Relaxed structures: Pm-3m PrHg(110) on P42/n Hf3Ge(110)

4 cells of PrHg(110) on 1 of Hf3Ge(110), with [1-10] along [001]; the film is strained by +0.6% and −0.3% in the plane and −0.1% along its normal. The learned potential PET-MAD placed the film on the substrate, for up to three pairs of terminations. DFT then relaxed up to 6 Å on each side of the interface, with the rest of the substrate held and the rest of the film rigid, and the same atoms of each slab alone.

The interface (16 Ge, 48 Hf, 20 Hg and 20 Pr atoms), relaxed in r2SCAN+rVV10:
104
Lattice="5.3936 0 0 0 15.3973 0 0 0 40.96" pbc="T T F"
Hf 5.309 3.606 6.787
Hf 2.778 11.306 6.785
Ge 3.962 1.276 7.004
Ge 4.127 8.976 7.005
Hf 1.293 0.91 7.618
Ge 1.284 5.859 7.575
Hf 1.401 8.61 7.618
Ge 1.408 13.557 7.573
Hf 4.016 6.429 8.006
Hf 4.072 14.127 8.006
Hf 2.696 3.599 8.233
Hf 0 11.295 8.234
Hf 0.02 4.123 9.719
Hf 2.674 11.82 9.716
Hf 4.205 1.309 9.81
Hf 3.892 9.005 9.809
Ge 1.544 1.88 10.195
Hf 1.5 6.837 10.203
Ge 1.158 9.576 10.198
Hf 1.2 14.536 10.203
Ge 4.232 6.456 10.798
Ge 3.862 14.154 10.796
Hf 2.837 4.044 11.358
Hf 5.258 11.745 11.356
Hf 2.725 0.786 12.519
Hf 5.366 8.485 12.519
Hf 0.141 2.392 12.595
Hf 2.556 10.09 12.595
Hf 0.141 5.307 12.974
Hf 2.725 6.913 13.049
Hf 2.556 13.006 12.974
Hf 5.366 14.611 13.049
Hf 2.837 3.66 14.242
Hf 5.253 11.358 14.242
Ge 4.238 1.255 14.749
Ge 3.853 8.954 14.749
Hf 1.501 0.873 15.343
Hf 1.196 8.571 15.343
Ge 1.541 5.814 15.379
Ge 1.156 13.512 15.379
Hf 4.198 6.394 15.736
Hf 3.892 14.093 15.736
Hf 0.035 3.58 15.862
Hf 2.662 11.279 15.861
Hf 2.688 4.095 17.437
Hf 0.008 11.794 17.436
Hf 3.965 1.287 17.527
Hf 4.125 8.985 17.526
Ge 1.222 1.858 17.9
Ge 1.475 9.557 17.899
Hf 1.097 6.775 17.955
Hf 1.599 14.473 17.955
Ge 3.788 6.435 18.497
Ge 4.302 14.135 18.495
Hf 5.254 3.951 19.133
Hf 2.834 11.65 19.134
Hf 2.841 2.322 20.191
Hf 5.251 10.024 20.191
Hf 0.149 0.738 20.26
Hf 2.55 8.437 20.257
Hf 2.246 5.336 20.385
Hf 0.446 13.036 20.388
Hf 5.178 7 20.801
Hf 2.913 14.693 20.799
Hg 3.989 5.022 22.724
Pr 1.06 3.221 22.78
Pr 1.677 10.928 22.764
Hg 4.132 12.75 22.758
Hg 3.842 1.235 22.853
Hg 4.282 8.935 22.857
Pr 1.663 7.068 23.362
Pr 1.078 14.78 23.372
Pr 4.011 3.125 25.542
Pr 4.133 10.821 25.543
Pr 4.168 6.943 25.657
Pr 3.976 14.644 25.665
Hg 1.331 1.359 25.804
Hg 1.333 4.931 25.785
Hg 1.421 9.054 25.799
Hg 1.417 12.628 25.782
Hg 4.077 1.2 28.384
Pr 1.38 3.125 28.384
Hg 4.077 5.049 28.384
Pr 1.38 6.974 28.384
Hg 4.077 8.899 28.384
Pr 1.38 10.823 28.384
Hg 4.077 12.748 28.384
Pr 1.38 14.673 28.384
Pr 4.075 3.121 31.091
Pr 4.075 6.97 31.091
Pr 4.075 10.819 31.091
Pr 4.075 14.669 31.091
Hg 1.382 1.206 31.334
Hg 1.382 5.056 31.334
Hg 1.382 8.905 31.334
Hg 1.382 12.755 31.334
Hg 4.072 1.204 33.804
Hg 4.072 5.054 33.804
Hg 4.072 8.903 33.804
Hg 4.072 12.752 33.804
Pr 1.377 3.129 34
Pr 1.377 6.978 34
Pr 1.377 10.828 34
Pr 1.377 14.677 34

The slab of P42/n Hf3Ge(110) alone (16 Ge and 48 Hf atoms), relaxed in r2SCAN+rVV10:
64
Lattice="5.3936 0 0 0 15.3973 0 0 0 28" pbc="T T F"
Hf 5.309 3.606 7.021
Hf 2.778 11.306 7.019
Ge 3.962 1.276 7.238
Ge 4.127 8.976 7.239
Ge 1.284 5.859 7.809
Ge 1.408 13.557 7.807
Hf 1.293 0.91 7.852
Hf 1.401 8.61 7.852
Hf 4.016 6.429 8.241
Hf 4.072 14.127 8.24
Hf 2.696 3.599 8.467
Hf 0 11.295 8.468
Hf 4.205 1.309 10.044
Hf 0.02 4.123 9.953
Hf 3.892 9.005 10.043
Hf 2.674 11.82 9.95
Ge 1.544 1.88 10.43
Hf 1.5 6.837 10.438
Ge 1.158 9.576 10.432
Hf 1.2 14.536 10.437
Ge 4.232 6.456 11.032
Ge 3.862 14.154 11.03
Hf 2.837 4.044 11.592
Hf 5.258 11.745 11.59
Hf 2.725 0.786 12.753
Hf 0.141 2.392 12.829
Hf 5.366 8.485 12.753
Hf 2.556 10.09 12.829
Hf 0.141 5.307 13.208
Hf 2.556 13.006 13.208
Hf 2.725 6.913 13.283
Hf 5.366 14.611 13.283
Hf 2.837 3.66 14.476
Hf 5.253 11.358 14.476
Ge 4.238 1.255 14.983
Ge 3.853 8.954 14.983
Hf 1.501 0.873 15.577
Ge 1.541 5.814 15.613
Hf 1.196 8.571 15.577
Ge 1.156 13.512 15.613
Hf 4.201 6.392 15.975
Hf 3.889 14.091 15.974
Hf 0.035 3.583 16.103
Hf 2.662 11.282 16.103
Hf 2.653 4.096 17.691
Hf 0.043 11.795 17.691
Hf 3.949 1.275 17.761
Hf 4.141 8.973 17.761
Ge 1.189 1.851 18.13
Ge 1.508 9.55 18.13
Hf 1.147 6.798 18.196
Hf 1.551 14.497 18.195
Ge 3.83 6.434 18.721
Ge 4.261 14.133 18.721
Hf 5.234 4.001 19.319
Hf 2.858 11.699 19.318
Hf 2.776 2.31 20.362
Hf 5.314 10.008 20.362
Hf 0.088 0.673 20.502
Hf 2.609 8.373 20.502
Hf 2.293 5.34 20.629
Hf 0.405 13.039 20.629
Hf 5.269 7.044 20.992
Hf 2.821 14.742 20.992

The strained slab of Pm-3m PrHg(110) alone (20 Hg and 20 Pr atoms), relaxed in r2SCAN+rVV10:
40
Lattice="5.3936 0 0 0 15.3973 0 0 0 25.6" pbc="T T F"
Pr 1.395 3.139 7.417
Pr 1.395 6.989 7.416
Pr 1.395 10.839 7.416
Pr 1.395 14.688 7.417
Hg 4.092 1.215 7.526
Hg 4.092 5.064 7.525
Hg 4.092 8.914 7.525
Hg 4.092 12.763 7.525
Hg 1.395 1.216 9.994
Hg 1.396 5.066 9.992
Hg 1.396 8.915 9.992
Hg 1.395 12.763 9.993
Pr 4.092 3.139 10.152
Pr 4.092 6.988 10.152
Pr 4.092 10.838 10.152
Pr 4.092 14.687 10.152
Hg 4.092 1.216 12.788
Pr 1.395 3.14 12.788
Hg 4.092 5.065 12.788
Pr 1.395 6.99 12.788
Hg 4.092 8.914 12.788
Pr 1.395 10.839 12.788
Hg 4.092 12.764 12.788
Pr 1.395 14.688 12.788
Pr 4.09 3.136 15.496
Pr 4.09 6.986 15.496
Pr 4.09 10.835 15.496
Pr 4.09 14.684 15.496
Hg 1.397 1.222 15.738
Hg 1.397 5.072 15.738
Hg 1.397 8.921 15.738
Hg 1.397 12.77 15.738
Hg 4.087 1.22 18.209
Hg 4.087 5.069 18.209
Hg 4.087 8.919 18.209
Hg 4.087 12.768 18.209
Pr 1.392 3.145 18.405
Pr 1.392 6.994 18.405
Pr 1.392 10.843 18.405
Pr 1.392 14.693 18.405

The interface (16 Ge, 48 Hf, 20 Hg and 20 Pr atoms), relaxed in r2SCAN+rVV10:
104
Lattice="5.3936 0 0 0 15.3973 0 0 0 40.32" pbc="T T F"
Hf 0.057 4.111 6.607
Hf 2.643 11.81 6.606
Hf 4.084 1.344 6.721
Hf 4.01 9.04 6.713
Ge 1.42 1.78 6.777
Ge 1.28 9.477 6.775
Hf 1.473 6.746 7.135
Hf 1.224 14.443 7.133
Ge 4.176 6.396 7.386
Ge 3.916 14.093 7.393
Hf 2.775 3.962 8.072
Hf 5.322 11.662 8.074
Hf 2.686 0.744 9.249
Hf 0.007 8.444 9.249
Hf 0.054 2.397 9.294
Hf 2.642 10.095 9.29
Hf 0.173 5.286 9.649
Hf 2.517 12.983 9.652
Hf 2.739 6.926 9.774
Hf 5.352 14.627 9.773
Hf 2.835 3.658 11.011
Hf 5.257 11.353 11.01
Ge 4.238 1.255 11.483
Ge 3.853 8.954 11.483
Hf 1.501 0.873 12.077
Ge 1.541 5.814 12.113
Hf 1.196 8.571 12.077
Ge 1.156 13.512 12.113
Hf 4.198 6.408 12.495
Hf 3.892 14.106 12.495
Hf 0.028 3.584 12.582
Hf 2.669 11.283 12.582
Hf 3.892 1.291 14.241
Hf 2.669 4.114 14.154
Hf 4.198 8.99 14.241
Hf 0.028 11.813 14.154
Ge 1.156 1.885 14.623
Ge 1.541 9.584 14.623
Hf 1.196 6.826 14.659
Hf 1.501 14.525 14.659
Ge 3.853 6.444 15.253
Ge 4.238 14.142 15.253
Hf 5.263 4.035 15.751
Hf 2.828 11.734 15.751
Hf 0.045 0.753 16.951
Hf 2.604 2.411 17.019
Hf 2.654 8.452 16.952
Hf 0.093 10.109 17.02
Hf 2.527 5.323 17.401
Hf 0.17 13.022 17.401
Hf 5.35 6.914 17.517
Hf 2.741 14.613 17.517
Hf 0.06 3.677 18.672
Hf 2.64 11.376 18.672
Ge 3.969 1.264 19.128
Ge 4.123 8.963 19.129
Hf 1.296 0.921 19.769
Hf 1.402 8.619 19.768
Ge 1.255 5.855 19.92
Ge 1.445 13.554 19.919
Hf 2.86 3.6 20
Hf 5.234 11.298 20
Hf 3.996 6.469 20.255
Hf 4.097 14.168 20.254
Hg 3.777 1.265 22.058
Hg 4.322 8.963 22.061
Pr 0.827 3.34 22.293
Pr 1.878 11.038 22.289
Hg 3.634 4.922 22.715
Pr 1.427 7.133 22.73
Hg 4.463 12.621 22.715
Pr 1.277 14.832 22.73
Pr 3.946 2.831 25.079
Pr 4.156 10.53 25.078
Hg 1.383 4.898 25.236
Pr 4.097 6.828 25.191
Hg 1.326 12.596 25.233
Pr 4.004 14.526 25.192
Hg 1.253 1.163 25.385
Hg 1.456 8.862 25.385
Hg 4.049 1.143 27.922
Pr 1.352 3.068 27.922
Hg 4.049 4.992 27.922
Pr 1.352 6.917 27.922
Hg 4.049 8.842 27.922
Pr 1.352 10.767 27.922
Hg 4.049 12.691 27.922
Pr 1.352 14.616 27.922
Pr 4.047 3.064 30.629
Pr 4.047 6.913 30.629
Pr 4.047 10.762 30.629
Pr 4.047 14.612 30.629
Hg 1.354 1.15 30.871
Hg 1.354 4.999 30.871
Hg 1.354 8.848 30.871
Hg 1.354 12.698 30.871
Hg 4.044 1.148 33.342
Hg 4.044 4.997 33.342
Hg 4.044 8.846 33.342
Hg 4.044 12.696 33.342
Pr 1.349 3.072 33.538
Pr 1.349 6.922 33.538
Pr 1.349 10.771 33.538
Pr 1.349 14.62 33.538

The slab of P42/n Hf3Ge(110) alone (16 Ge and 48 Hf atoms), relaxed in r2SCAN+rVV10:
64
Lattice="5.3936 0 0 0 15.3973 0 0 0 26.88" pbc="T T F"
Hf 0.057 4.111 6.676
Hf 2.643 11.81 6.675
Hf 4.084 1.344 6.789
Ge 1.42 1.78 6.846
Hf 4.01 9.04 6.782
Ge 1.28 9.477 6.844
Hf 1.473 6.746 7.204
Hf 1.224 14.443 7.202
Ge 4.176 6.396 7.455
Ge 3.916 14.093 7.462
Hf 2.775 3.962 8.141
Hf 5.322 11.662 8.143
Hf 2.686 0.744 9.318
Hf 0.007 8.444 9.318
Hf 0.054 2.397 9.363
Hf 2.642 10.095 9.359
Hf 0.173 5.286 9.718
Hf 2.517 12.983 9.721
Hf 2.739 6.926 9.842
Hf 5.352 14.627 9.842
Hf 2.835 3.658 11.08
Hf 5.257 11.353 11.079
Ge 4.238 1.255 11.552
Ge 3.853 8.954 11.552
Hf 1.501 0.873 12.146
Hf 1.196 8.571 12.146
Ge 1.541 5.814 12.182
Ge 1.156 13.512 12.182
Hf 4.198 6.408 12.564
Hf 3.892 14.106 12.564
Hf 0.028 3.584 12.651
Hf 2.669 11.283 12.651
Hf 2.669 4.114 14.223
Hf 0.028 11.813 14.223
Hf 3.892 1.291 14.309
Hf 4.198 8.99 14.309
Ge 1.156 1.885 14.692
Hf 1.196 6.826 14.728
Ge 1.541 9.584 14.692
Hf 1.501 14.525 14.728
Ge 3.853 6.444 15.322
Ge 4.238 14.142 15.322
Hf 5.253 4.03 15.815
Hf 2.837 11.728 15.815
Hf 5.361 0.752 17.036
Hf 2.729 8.451 17.036
Hf 2.53 2.391 17.145
Hf 0.167 10.09 17.145
Hf 2.607 5.271 17.467
Hf 0.09 12.969 17.467
Hf 0.029 6.947 17.559
Hf 2.668 14.646 17.559
Hf 5.308 3.702 18.722
Hf 2.782 11.4 18.722
Ge 3.94 1.288 19.394
Ge 4.151 8.987 19.394
Hf 1.263 0.873 19.726
Hf 1.435 8.571 19.727
Ge 1.2 5.855 20.034
Hf 3.898 6.373 20.005
Ge 1.497 13.554 20.033
Hf 4.193 14.072 20.005
Hf 2.62 3.562 20.079
Hf 0.077 11.261 20.078

The interface (16 Ge, 48 Hf, 20 Hg and 20 Pr atoms), relaxed in r2SCAN+rVV10:
104
Lattice="5.3936 0 0 0 15.3973 0 0 0 40.96" pbc="T T F"
Hf 2.845 0.663 6.808
Hf 5.241 8.36 6.806
Hf 0.372 2.327 7.117
Hf 2.322 10.018 7.117
Hf 2.631 6.964 7.299
Hf 0.071 14.666 7.297
Hf 5.354 5.329 7.463
Hf 2.731 13.027 7.465
Hf 2.831 3.674 8.392
Hf 5.257 11.372 8.39
Ge 4.264 1.244 9.06
Ge 3.824 8.941 9.062
Hf 1.556 0.881 9.598
Hf 1.137 8.576 9.598
Ge 1.538 5.808 9.676
Ge 1.155 13.509 9.676
Hf 4.178 6.404 10.036
Hf 3.909 14.105 10.037
Hf 0.03 3.575 10.083
Hf 2.661 11.273 10.078
Hf 2.669 4.114 11.716
Hf 0.028 11.813 11.716
Hf 3.892 1.291 11.802
Hf 4.198 8.99 11.802
Ge 1.156 1.885 12.184
Hf 1.196 6.826 12.22
Ge 1.541 9.584 12.184
Hf 1.501 14.525 12.22
Ge 3.853 6.444 12.814
Ge 4.238 14.142 12.814
Hf 5.253 4.039 13.321
Hf 2.837 11.738 13.321
Hf 5.366 0.786 14.514
Hf 2.725 8.485 14.514
Hf 2.556 2.392 14.589
Hf 0.141 10.09 14.589
Hf 2.556 5.307 14.968
Hf 5.366 6.913 15.044
Hf 0.141 13.006 14.968
Hf 2.725 14.611 15.044
Hf 5.301 3.668 16.217
Hf 2.864 11.387 16.222
Ge 3.874 1.238 16.751
Ge 4.237 8.943 16.753
Hf 1.206 0.863 17.321
Hf 1.506 8.556 17.329
Ge 1.184 5.838 17.408
Ge 1.554 13.525 17.394
Hf 2.688 3.576 17.756
Hf 0.055 11.287 17.845
Hf 4.205 14.099 17.808
Hf 3.932 6.401 17.869
Hf 0.143 4.116 19.436
Hf 2.695 11.82 19.443
Hf 4.234 1.328 19.517
Hf 4.003 8.999 19.483
Ge 1.564 1.816 19.856
Ge 1.271 9.561 19.865
Hf 1.383 6.852 20.015
Hf 1.238 14.507 19.97
Hf 2.96 3.993 20.611
Ge 4.05 6.497 20.648
Ge 3.866 14.185 20.574
Hf 5.319 11.769 20.842
Hg 5.248 3.288 22.449
Pr 2.485 9.163 22.639
Pr 2.548 1.316 22.78
Hg 5.357 14.791 22.823
Hg 5.299 7.272 22.946
Pr 2.531 12.816 22.93
Pr 2.411 5.311 23.174
Hg 5.167 10.752 23.434
Pr 5.341 1.19 25.507
Pr 5.303 4.928 25.637
Hg 2.699 10.752 25.634
Pr 5.324 12.837 25.664
Hg 2.658 14.728 25.722
Hg 2.651 3.043 25.757
Hg 2.662 6.986 25.83
Pr 5.346 8.753 25.756
Pr 2.583 1.193 28.379
Hg 5.279 3.118 28.379
Pr 2.583 5.042 28.379
Hg 5.279 6.967 28.379
Pr 2.583 8.892 28.379
Hg 5.279 10.816 28.379
Pr 2.583 12.741 28.379
Hg 5.279 14.665 28.379
Pr 5.278 1.189 31.086
Pr 5.278 5.038 31.086
Pr 5.278 8.887 31.086
Pr 5.278 12.737 31.086
Hg 2.585 3.124 31.328
Hg 2.585 6.973 31.328
Hg 2.585 10.823 31.328
Hg 2.585 14.672 31.328
Hg 5.275 3.122 33.799
Hg 5.275 6.971 33.799
Hg 5.275 10.821 33.799
Hg 5.275 14.67 33.799
Pr 2.58 1.197 33.995
Pr 2.58 5.047 33.995
Pr 2.58 8.896 33.995
Pr 2.58 12.745 33.995

The slab of P42/n Hf3Ge(110) alone (16 Ge and 48 Hf atoms), relaxed in r2SCAN+rVV10:
64
Lattice="5.3936 0 0 0 15.3973 0 0 0 28" pbc="T T F"
Hf 2.845 0.663 7.013
Hf 5.241 8.36 7.011
Hf 0.372 2.327 7.322
Hf 2.322 10.018 7.322
Hf 2.631 6.964 7.504
Hf 0.071 14.666 7.503
Hf 5.354 5.329 7.668
Hf 2.731 13.027 7.67
Hf 2.831 3.674 8.597
Hf 5.257 11.372 8.595
Ge 4.264 1.244 9.265
Ge 3.824 8.941 9.267
Hf 1.556 0.881 9.803
Hf 1.137 8.576 9.803
Ge 1.538 5.808 9.881
Ge 1.155 13.509 9.882
Hf 4.178 6.404 10.24
Hf 3.909 14.105 10.242
Hf 0.03 3.575 10.288
Hf 2.661 11.273 10.283
Hf 2.669 4.114 11.921
Hf 0.028 11.813 11.921
Hf 3.892 1.291 12.007
Hf 4.198 8.99 12.007
Ge 1.156 1.885 12.389
Hf 1.196 6.826 12.426
Ge 1.541 9.584 12.389
Hf 1.501 14.525 12.426
Ge 3.853 6.444 13.019
Ge 4.238 14.142 13.019
Hf 5.253 4.039 13.526
Hf 2.837 11.738 13.526
Hf 5.366 0.786 14.719
Hf 2.725 8.485 14.719
Hf 2.556 2.392 14.794
Hf 0.141 10.09 14.794
Hf 2.556 5.307 15.173
Hf 5.366 6.913 15.249
Hf 0.141 13.006 15.173
Hf 2.725 14.611 15.249
Hf 5.256 3.663 16.417
Hf 2.836 11.362 16.417
Ge 3.85 1.241 16.985
Ge 4.241 8.939 16.985
Hf 1.183 0.889 17.587
Ge 1.172 5.836 17.562
Hf 1.514 8.587 17.587
Ge 1.526 13.535 17.562
Hf 2.673 3.581 18.043
Hf 3.903 6.397 17.975
Hf 0.025 11.279 18.043
Hf 4.188 14.095 17.975
Hf 0.018 4.11 19.523
Hf 2.68 11.809 19.523
Hf 4.099 1.264 19.782
Hf 3.993 8.963 19.782
Hf 1.431 6.78 20.119
Hf 1.267 14.479 20.12
Ge 1.427 1.83 20.234
Ge 1.271 9.529 20.234
Ge 4.15 6.393 20.774
Ge 3.942 14.092 20.774
Hf 2.787 4.059 20.972
Hf 5.304 11.758 20.972
